Relaxed surfaces of BiInO3 (Pna21)

Miller indices refer to the conventional cell with roughly a = 6.1 Å, b = 5.7 Å, c = 8.4 Å. A slab's termination, or an adsorbate's site, needn't be the most stable one. Unless it was free, the lattice is the bulk crystal's, which may come from another functional.

A (310) slab (24 Bi, 24 In and 72 O atoms), relaxed in r2SCAN+rVV10:
120
Lattice="8.3371 0 0 0 17.852 0 0 0 26.9718" pbc="T T F"
O 6.413 17.689 7.341
Bi 8.096 16.558 7.394
Bi 4.035 7.125 8.317
O 4.43 9.273 8.425
O 2.725 11.943 8.361
O 6.441 11.869 8.425
O 4.251 1.822 8.645
O 0.578 0.239 8.65
O 7.495 15.07 8.698
In 6.362 9.885 8.935
In 2.407 9.986 8.937
In 6.068 0.888 9.022
O 2.879 5.156 8.995
O 2.189 7.855 9.036
In 2.454 0.921 9.115
O 6.306 4.892 9.099
Bi 8.27 12.649 9.132
Bi 8.134 3.897 9.251
O 0.318 10.423 9.337
O 7.148 8.036 9.538
Bi 4.139 12.504 9.829
Bi 4.083 3.708 10.009
O 4.45 14.67 10.004
O 7.064 2.314 10.3
O 2.116 2.583 10.349
O 3.029 17.215 10.282
O 4.431 6.965 10.426
In 6.44 15.225 10.529
O 6.481 17.365 10.525
O 0.241 5.441 10.644
In 6.477 6.348 10.632
In 2.194 6.304 10.673
In 2.545 15.253 10.809
O 2.245 13.177 10.92
O 2.974 10.342 10.97
O 7.23 13.221 10.989
O 6.384 10.125 11.088
Bi 8.311 9.074 11.2
O 0.485 15.832 11.207
Bi 0.128 0.088 11.329
O 2.963 4.694 11.958
Bi 4.149 8.829 12.017
O 4.476 2.101 12.096
O 6.355 4.765 12.233
Bi 4.244 17.733 12.173
O 2.275 7.685 12.27
O 7.132 7.393 12.431
In 6.524 11.71 12.426
In 2.315 2.645 12.542
In 6.48 2.655 12.473
O 0.352 11.016 12.538
In 2.381 11.698 12.529
O 4.509 12.36 12.558
O 6.5 15.358 12.747
O 3.044 15.6 12.833
O 2.256 0.507 12.905
O 0.263 3.11 12.924
Bi 0.138 14.39 13.02
O 7.225 0.619 13.141
Bi 8.26 5.389 13.151
Bi 4.092 5.183 13.821
O 3.056 9.954 13.831
O 4.432 7.462 14.047
Bi 4.307 14.034 13.951
O 6.425 10.066 14.067
O 7.212 12.824 14.138
O 2.332 13.066 14.225
In 6.483 7.927 14.43
O 0.341 16.064 14.414
In 6.549 16.726 14.443
O 4.52 17.408 14.434
O 2.964 3.179 14.541
In 2.311 7.917 14.499
In 2.355 16.714 14.546
O 6.443 2.888 14.702
O 2.187 5.807 14.738
Bi 0.075 10.691 14.799
O 0.308 8.471 14.876
Bi 8.318 1.743 14.955
O 7.132 5.879 15.014
Bi 4.297 10.484 15.643
Bi 4.143 1.498 15.771
O 4.654 12.592 15.765
O 2.215 0.447 15.883
O 7.143 0.23 16.002
O 3.062 15.204 15.983
O 6.414 15.247 16.051
In 6.714 13.172 16.162
In 2.309 4.224 16.339
In 6.362 4.268 16.299
O 4.41 5.131 16.328
O 2.312 11.059 16.447
In 2.272 13.199 16.443
O 0.263 3.607 16.546
O 6.284 7.989 16.623
O 2.896 8.258 16.672
O 7.197 11.209 16.69
Bi 8.252 6.865 16.963
O 0.282 13.754 16.968
Bi 8.308 15.92 17.143
O 2.979 2.536 17.434
O 4.486 0.149 17.634
Bi 3.965 6.675 17.721
Bi 4.102 15.776 17.84
O 6.358 2.717 17.936
O 2.137 5.68 17.873
In 6.622 9.651 17.857
In 6.575 0.586 18.035
In 2.193 0.688 18.037
O 7.048 5.416 17.977
In 1.9 9.684 17.95
O 0.083 8.75 18.326
O 4.747 10.333 18.322
O 3.326 13.354 18.274
O 0.262 1.299 18.547
O 2.273 16.555 18.546
O 6.893 16.482 18.61
Bi 8.204 3.447 18.655
O 2.245 10.735 19.631
Bi 3.928 11.866 19.577

A (110) slab (12 Bi, 12 In and 36 O atoms), relaxed in r2SCAN+rVV10:
60
Lattice="8.1884 0 0 0 8.3371 0 0 0 27.1897" pbc="T T F"
Bi 7.433 7.97 7.106
O 6.491 6.227 7.549
O 1.107 7.427 7.63
Bi 4.064 4.573 8.01
O 3.994 2.396 8.768
O 2.127 4.422 8.878
O 6.633 0.312 9.068
O 3.932 6.5 9.051
In 1.796 6.531 9.365
In 5.99 2.261 9.589
In 2.009 2.4 9.563
In 6.089 6.462 9.576
O 5.536 4.366 9.657
O 8.078 2.65 10.022
O 1.735 0.384 10.224
O 8.108 6.47 10.375
Bi 7.993 0.156 11.258
Bi 3.787 8.281 11.332
O 5.397 2.246 11.629
O 2.466 3.019 11.576
O 2.665 6.441 11.557
O 5.693 7.1 11.596
Bi 0.235 4.105 11.736
Bi 4.37 4.214 11.837
O 0.107 2.219 12.934
O 6.518 4.483 12.91
O 2.928 0.342 13.307
O 0.153 7.361 13.267
In 2.215 2.335 13.607
In 6.242 2.344 13.638
In 2.132 6.503 13.583
In 6.293 6.513 13.552
O 4.193 3.193 13.922
O 1.418 4.511 13.883
O 6.017 0.315 14.279
O 4.24 6.387 14.256
Bi 8.166 0.045 15.353
Bi 4.112 8.273 15.454
O 1.682 2.273 15.633
O 6.843 2.932 15.593
O 7.138 6.415 15.561
O 1.881 7.188 15.614
Bi 0.56 4.112 15.858
Bi 4.543 4.325 15.931
O 4.428 2.301 16.814
O 2.612 4.553 16.966
O 4.458 6.818 17.168
O 7 0.198 17.533
In 6.446 2.293 17.614
In 6.546 6.429 17.601
In 2.338 6.569 17.627
In 2.55 2.362 17.825
O 0.415 2.331 18.139
O 5.902 4.48 18.122
O 2.22 0.254 18.312
O 0.353 6.564 18.421
Bi 0.282 0.404 19.179
O 6.044 2.058 19.641
O 3.239 3.258 19.559
Bi 5.102 3.802 20.083

A (100) slab (8 Bi, 8 In and 24 O atoms), relaxed in r2SCAN+rVV10:
40
Lattice="5.6085 0 0 0 8.3371 0 0 0 25.8432" pbc="T T F"
O 4.481 1.81 7.434
O 4.629 5.808 7.432
Bi 5.391 8.317 7.931
O 2.104 3.94 8.095
In 2.797 2.007 8.574
Bi 5.607 4.293 8.614
In 2.897 5.905 8.558
O 3.46 8.009 8.778
O 0.973 6.142 9.413
O 1.028 1.141 9.466
O 3.916 5.327 10.333
O 3.667 1.915 10.515
O 0.706 3.843 11.124
Bi 2.859 8.254 11.089
In 0.045 1.838 11.327
In 0.052 5.955 11.438
O 4.997 8.006 11.613
Bi 2.827 4.118 11.876
O 1.92 6.062 12.479
O 1.727 1.189 12.606
O 4.531 5.358 13.237
O 4.725 1.894 13.364
Bi 0.023 8.286 13.967
O 2.193 3.837 14.23
In 2.856 1.786 14.405
In 2.849 6.007 14.516
O 3.511 8.011 14.719
Bi 0.055 4.085 14.755
O 0.863 6.084 15.328
O 1.111 1.159 15.51
O 3.777 1.973 16.43
O 3.833 5.31 16.377
O 0.656 3.84 17.065
Bi 2.803 0.125 17.229
In 0.093 1.737 17.285
In 5.602 6.176 17.269
O 4.908 8.108 17.748
Bi 2.587 4.148 17.913
O 1.825 1.64 18.411
O 1.677 5.979 18.409

A (110) slab (20 Bi, 20 In and 60 O atoms), relaxed in r2SCAN+rVV10 with the first 36 atoms held:
100
Lattice="8.1884 0 0 0 8.3371 0 0 0 35.3624" pbc="T T F"
O 1.542 4.459 13.874
O 4.207 2.955 14.009
O 6.028 0.291 14.242
O 4.242 6.405 14.303
Bi 4.095 0.006 15.384
Bi 8.172 0.006 15.403
O 6.807 2.955 15.599
O 7.102 6.405 15.616
O 1.592 2.236 15.66
O 1.887 7.124 15.677
Bi 0.522 4.174 15.873
Bi 4.598 4.174 15.892
O 4.452 2.236 16.973
O 2.666 4.459 17.034
O 4.486 7.124 17.267
O 7.152 0.291 17.402
In 2.429 2.31 17.689
In 6.528 2.31 17.683
In 2.424 6.479 17.673
In 6.512 6.479 17.679
O 5.889 4.459 17.96
O 0.366 2.955 18.096
O 2.187 0.291 18.329
O 0.4 6.405 18.389
Bi 0.254 0.006 19.47
Bi 4.33 0.006 19.489
O 5.939 2.236 19.747
O 2.966 2.955 19.686
O 3.261 6.405 19.702
O 6.234 7.124 19.763
Bi 0.757 4.174 19.979
Bi 4.869 4.174 19.96
O 0.61 2.236 21.06
O 7.012 4.459 21.12
O 0.645 7.124 21.353
O 3.31 0.291 21.489
Bi 7.404 7.903 7.1
O 6.484 6.15 7.567
O 1.092 7.387 7.606
Bi 4.054 4.517 8.021
O 3.994 2.348 8.78
O 2.119 4.376 8.869
O 3.917 6.471 9.029
O 6.619 0.263 9.054
In 1.788 6.495 9.337
In 5.999 2.211 9.602
In 1.989 2.348 9.562
In 6.062 6.425 9.581
O 5.473 4.332 9.735
O 8.068 2.664 10.011
O 1.727 0.326 10.217
O 8.1 6.407 10.348
Bi 7.987 0.042 11.3
Bi 3.762 8.234 11.32
O 5.402 2.206 11.631
O 2.475 2.969 11.56
O 2.677 6.386 11.552
O 5.701 7.061 11.603
Bi 0.254 4.097 11.736
Bi 4.368 4.152 11.839
O 0.124 2.196 12.92
O 6.523 4.441 12.941
O 0.144 7.211 13.216
O 2.848 0.294 13.277
In 2.182 2.303 13.614
In 6.289 2.299 13.618
In 2.148 6.467 13.602
In 6.282 6.474 13.582
In 2.67 6.472 21.749
In 6.751 6.467 21.744
In 2.704 2.298 21.76
In 6.759 2.306 21.78
O 4.708 3.043 22.146
O 2.004 4.463 22.086
O 6.518 0.273 22.422
O 4.728 6.364 22.443
Bi 0.484 8.321 23.524
Bi 4.599 8.266 23.626
O 7.638 6.374 23.731
O 2.175 2.217 23.81
O 7.34 2.893 23.76
O 2.377 7.137 23.802
Bi 1.091 4.065 24.042
Bi 5.053 4.21 24.062
O 4.941 2.238 25.015
O 3.125 4.495 25.146
O 4.972 6.833 25.351
O 7.567 0.163 25.627
In 6.979 2.257 25.781
In 7.042 6.38 25.761
In 2.864 6.517 25.8
In 3.065 2.326 26.026
O 0.936 2.302 26.334
O 6.421 4.432 26.308
O 2.733 0.208 26.493
O 0.858 6.517 26.582
Bi 0.798 0.348 27.341
O 6.557 1.981 27.795
O 3.76 3.218 27.757
Bi 5.637 3.735 28.262

A (310) slab (36 Bi, 36 In and 108 O atoms), relaxed in r2SCAN+rVV10 with the first 60 atoms held:
180
Lattice="8.3371 0 0 0 17.852 0 0 0 32.5949" pbc="T T F"
Bi 4.174 5.179 13.827
O 2.955 9.951 13.849
Bi 4.174 14.08 13.818
O 4.459 7.42 13.957
O 6.405 10.054 14.125
O 2.236 13.032 14.119
O 7.124 12.777 14.268
In 2.31 7.931 14.431
In 6.479 7.928 14.415
In 2.31 16.849 14.429
In 6.479 16.861 14.418
O 4.459 17.544 14.382
O 0.291 16.166 14.464
O 2.955 3.081 14.578
O 6.405 2.826 14.727
O 2.236 5.804 14.721
O 0.291 8.438 14.889
Bi 0.006 1.778 15.028
O 7.124 5.908 14.998
Bi 0.006 10.679 15.019
Bi 4.174 1.514 15.693
Bi 4.174 10.465 15.702
O 2.955 15.237 15.723
O 4.459 12.706 15.831
O 2.236 0.466 15.993
O 6.405 15.34 16
O 7.124 0.211 16.143
O 0.291 3.6 16.339
In 2.31 4.283 16.303
In 6.479 4.296 16.292
O 4.459 4.978 16.256
In 2.31 13.217 16.306
In 6.479 13.214 16.289
O 2.955 8.367 16.452
O 6.405 8.112 16.602
O 2.236 11.09 16.595
O 0.291 13.725 16.764
Bi 0.006 7.064 16.902
O 7.124 11.194 16.872
Bi 0.006 15.965 16.893
O 2.955 2.671 17.597
Bi 4.174 6.8 17.567
Bi 4.174 15.751 17.576
O 4.459 0.14 17.706
O 6.405 2.774 17.874
O 2.236 5.752 17.867
O 7.124 5.497 18.017
O 4.459 10.264 18.131
In 6.479 0.648 18.164
In 2.31 0.651 18.18
O 0.291 8.886 18.213
In 2.31 9.569 18.177
In 6.479 9.582 18.166
O 2.955 13.653 18.327
O 6.405 13.399 18.476
O 2.236 16.376 18.47
O 0.291 1.159 18.638
O 7.124 16.48 18.746
Bi 0.006 3.399 18.768
Bi 0.006 12.35 18.776
O 6.367 17.67 7.31
Bi 8.051 16.541 7.383
Bi 4.05 7.152 8.323
O 4.422 9.298 8.442
O 2.662 11.95 8.379
O 6.417 11.903 8.517
O 0.523 0.265 8.598
O 4.221 1.808 8.646
O 7.478 15.083 8.732
In 2.368 9.985 8.913
In 6.061 0.9 8.978
O 2.89 5.171 8.991
O 2.186 7.856 9.012
In 6.354 9.902 8.975
In 2.395 0.946 9.08
O 6.291 4.897 9.115
Bi 8.118 3.894 9.249
Bi 8.265 12.654 9.22
O 0.287 10.436 9.368
O 7.141 8.047 9.547
Bi 4.093 12.501 9.867
Bi 4.075 3.711 10.007
O 4.399 14.673 10.067
O 2.938 17.216 10.241
O 7.043 2.311 10.294
O 2.082 2.594 10.337
O 4.43 6.992 10.441
O 6.42 17.365 10.489
O 0.238 5.424 10.65
In 6.484 6.362 10.633
In 6.404 15.218 10.555
In 2.187 6.299 10.662
In 2.441 15.246 10.78
O 2.911 10.325 10.948
O 2.172 13.174 10.933
O 6.349 10.113 11.131
O 7.212 13.239 11.11
Bi 0.066 0.087 11.315
Bi 8.306 9.101 11.255
O 0.404 15.824 11.263
O 2.973 4.687 11.951
Bi 4.132 8.851 11.986
Bi 4.215 17.75 12.046
O 4.455 2.11 12.077
O 6.367 4.757 12.247
O 2.247 7.687 12.238
O 7.159 7.377 12.432
In 6.471 2.648 12.497
In 2.299 2.674 12.536
In 2.295 11.633 12.527
In 6.476 11.658 12.536
O 4.449 12.312 12.501
O 0.28 10.985 12.625
O 2.216 0.533 12.85
O 6.406 15.409 12.789
O 3.008 15.673 12.761
O 0.257 3.095 12.987
O 7.147 0.611 13.08
Bi 8.334 14.363 13.109
Bi 8.272 5.394 13.158
Bi 4.104 3.184 19.437
O 2.978 7.967 19.515
Bi 4.166 12.068 19.486
O 4.425 5.484 19.608
O 6.385 8.045 19.745
O 7.177 10.757 19.834
O 2.238 11.022 19.806
O 4.449 15.445 19.97
In 2.302 5.93 20.098
In 6.468 5.904 20.059
O 0.28 14.118 20.094
In 2.307 14.773 20.058
In 6.463 14.797 20.068
O 2.991 1.202 20.163
O 2.198 3.821 20.348
O 6.416 0.891 20.357
O 0.287 6.468 20.518
Bi 0.046 8.68 20.549
O 7.142 3.892 20.644
Bi 8.3 17.58 20.609
Bi 4.235 8.491 21.28
O 4.572 10.606 21.332
Bi 4.137 17.33 21.339
O 3.044 13.191 21.485
O 2.181 16.318 21.464
O 7.079 16.105 21.647
O 6.34 13.256 21.662
In 6.609 11.184 21.815
In 6.355 2.279 21.933
O 4.407 3.154 21.945
In 2.316 2.216 21.962
In 2.236 11.212 22.04
O 2.251 9.065 22.106
O 0.262 1.586 22.154
O 6.251 5.984 22.258
O 2.875 6.268 22.301
O 7.106 9.214 22.354
O 0.231 11.757 22.528
Bi 8.243 4.868 22.588
Bi 8.262 13.93 22.727
O 2.972 0.531 23.048
O 4.456 15.994 23.227
Bi 3.949 4.684 23.345
Bi 4.097 13.776 23.375
O 2.122 3.681 23.48
In 6.563 7.633 23.515
O 6.354 0.722 23.583
O 7.059 3.407 23.604
In 1.892 7.678 23.617
In 2.186 16.529 23.619
In 6.536 16.445 23.682
O 0.052 6.77 23.949
O 3.31 11.348 23.863
O 4.691 8.313 23.997
O 2.249 14.527 24.078
O 6.831 14.48 24.216
O 0.253 17.132 24.153
Bi 8.219 1.426 24.272
Bi 3.883 9.89 25.211
O 2.199 8.76 25.285
